Relaxed surfaces of Na2InGaTe4 (I-42m)

Miller indices refer to the conventional cell with roughly a = 8.3 Å, c = 7.1 Å. A slab's termination, or an adsorbate's site, needn't be the most stable one. Unless it was free, the lattice is the bulk crystal's, which may come from another functional.

A (110) slab (6 Ga, 6 In, 12 Na and 24 Te atoms), relaxed in r2SCAN+rVV10:
48
Lattice="7.0218 0 0 0 11.6212 0 0 0 32.2518" pbc="T T F"
Na 0.009 2.95 8.028
Na 0.009 8.671 8.028
Te 1.398 0 8.142
Te 5.386 5.811 8.143
In 3.375 0 10.161
Ga 3.647 5.811 10.173
Te 1.989 3.745 10.294
Te 1.989 7.876 10.294
Ga 6.926 0 10.36
Te 5.282 2.058 10.379
In 0.101 5.811 10.385
Te 5.282 9.563 10.379
Te 1.62 0 12.368
Te 5.157 5.811 12.368
Na 3.507 2.895 13.212
Na 3.507 8.726 13.212
Na 7.015 2.893 13.252
Na 7.015 8.728 13.252
Te 5.131 0 14.036
Te 1.634 5.811 14.034
Ga 3.507 0 16.126
In 7.01 0 16.126
Te 1.874 2.089 16.126
Te 5.393 3.722 16.126
Ga 0.006 5.811 16.126
In 3.511 5.811 16.126
Te 5.393 7.899 16.126
Te 1.874 9.532 16.126
Te 5.131 0 18.215
Te 1.634 5.811 18.218
Na 3.507 2.895 19.04
Na 7.015 2.893 19
Na 3.507 8.726 19.04
Na 7.015 8.728 19
Te 1.62 0 19.884
Te 5.157 5.811 19.883
Ga 6.926 0 21.891
Te 5.282 2.058 21.873
In 0.101 5.811 21.867
Te 5.282 9.563 21.873
Te 1.989 3.745 21.957
Te 1.989 7.876 21.957
In 3.375 0 22.091
Ga 3.647 5.811 22.079
Te 1.398 0 24.11
Te 5.386 5.811 24.109
Na 0.009 2.95 24.224
Na 0.009 8.671 24.224

A (110) slab (3 Ga, 3 In, 6 Na and 12 Te atoms), relaxed in r2SCAN+rVV10 with the first 11 atoms held:
24
Lattice="6.7889 0 0 -3.1576 6.0099 0 0 0 31.4385" pbc="T T F"
Te 0.842 1.394 12.407
Na 4.302 1.502 13.221
Na -0.671 4.507 13.221
Te 2.658 4.399 14.034
In 0 0 16.126
Te 2.764 0.529 16.126
Te -0.817 2.693 16.126
Ga 1.816 3.005 16.126
Te 2.658 4.399 18.218
Na 4.302 1.502 19.031
Na -0.671 4.507 19.031
Te 0.872 1.443 7.911
Na 4.259 1.673 7.981
Na -0.5 4.548 7.981
Ga 0.054 0.089 10.239
In 1.818 3.009 10.328
Te 4.629 3.596 10.314
Te 1.03 5.77 10.314
Te 0.849 1.406 19.754
Te 4.554 3.512 21.837
Te 0.991 5.664 21.837
Ga 3.617 5.986 21.848
In 1.801 2.981 21.942
Te 0.802 1.328 23.912

A (100) slab (3 Ga, 3 In, 6 Na and 12 Te atoms), relaxed in r2SCAN+rVV10:
24
Lattice="7.0218 0 0 0 8.2174 0 0 0 25.9959" pbc="T T F"
Te 1.895 1.591 7.308
Te 5.126 6.627 7.308
In 0 0 8.616
Ga 3.511 0 8.672
Na 0 4.109 9.142
Na 3.511 4.109 9.108
Te 5.165 1.481 10.169
Te 1.856 6.737 10.169
Te 1.635 2.581 11.566
Te 5.386 5.636 11.566
Na 0 0 12.998
Na 3.511 0 12.998
Ga 0 4.109 12.998
In 3.511 4.109 12.998
Te 5.386 2.581 14.43
Te 1.635 5.636 14.43
Te 1.856 1.481 15.827
Te 5.165 6.737 15.827
Na 0 4.109 16.854
Na 3.511 4.109 16.888
Ga 3.511 0 17.324
In 0 0 17.38
Te 5.126 1.591 18.688
Te 1.895 6.627 18.688

A (301) slab (5 Ga, 5 In, 10 Na and 20 Te atoms), relaxed in r2SCAN+rVV10 with the first 14 atoms held:
40
Lattice="8.2174 0 0 -4.1087 11.3057 0 0 0 27.7836" pbc="T T F"
Na 0 4.48 11.932
Ga 4.109 4.48 11.932
Te 1.479 10.223 12.514
Te 2.629 6.535 12.718
Na 0 1.209 13.208
In 4.109 1.209 13.208
Te -1.479 7.189 13.698
Te 5.588 3.5 13.902
Ga 0 9.244 14.484
Na 4.109 9.244 14.484
Te 1.479 3.682 15.066
Te -1.479 11.299 15.27
In 0 5.973 15.76
Na 4.109 5.973 15.76
Te 1.551 0.584 7.368
Na 3.864 3.568 8.382
In 0.482 2.845 8.534
Te 1.307 5.36 8.496
Te 2.478 8.916 8.488
Ga 4.045 10.89 9.239
Na -0.11 11.109 9.533
Te 6.663 1.681 10.011
Te 5.639 5.455 9.999
In 3.969 7.673 10.502
Na 0.111 7.655 10.68
Te 2.573 2.426 11.195
Te -2.665 9.919 11.21
Te 6.771 0.731 16.436
Te 1.538 8.252 16.393
Na 4.068 2.824 17.002
Ga 0.131 2.768 17.174
Te -1.456 4.783 17.844
Te -2.525 8.573 17.817
Na 0.123 10.66 18.108
In 4.194 10.893 18.511
Te 2.846 5.314 18.987
Te 1.651 1.798 19.119
Ga 3.656 7.635 19.134
Na 0.259 7 19.257
Te 2.499 9.588 20.368

A (310) slab (4 Ga, 4 In, 8 Na and 16 Te atoms), relaxed in r2SCAN+rVV10 with the first 12 atoms held:
32
Lattice="7.0218 0 0 -3.5109 12.9929 0 0 0 26.358" pbc="T T F"
Te -1.629 6.86 11.152
Ga 0 0 11.88
In 3.511 0 11.88
Te 1.882 6.133 12.607
Te 1.629 1.871 12.815
Na 0 9.095 13.179
Na 3.511 9.095 13.179
Te 5.14 3.326 13.543
Te 1.882 12.057 13.751
In 0 5.197 14.478
Ga 3.511 5.197 14.478
Te -1.629 11.33 15.206
Te -1.623 8.647 7.339
Te 1.607 5.671 8.299
Na 3.483 11.201 8.499
Na -0.042 11.304 8.585
In 3.533 7.517 9.16
Ga -0.002 7.583 9.194
Te 5.385 0.845 9.831
Te 1.68 9.409 10.172
Na 0.023 4.044 10.992
Na 3.47 4.004 10.959
Te -1.873 11.075 11.005
Te -1.879 7.042 15.362
Na 3.553 1.141 15.669
Na 0.079 1.056 15.769
Te 1.672 8.685 16.115
Te 1.878 4.086 16.248
Ga 0.067 10.534 17.152
In 3.544 10.456 17.244
Te 1.702 12.522 17.899
Te -1.526 9.776 19.033
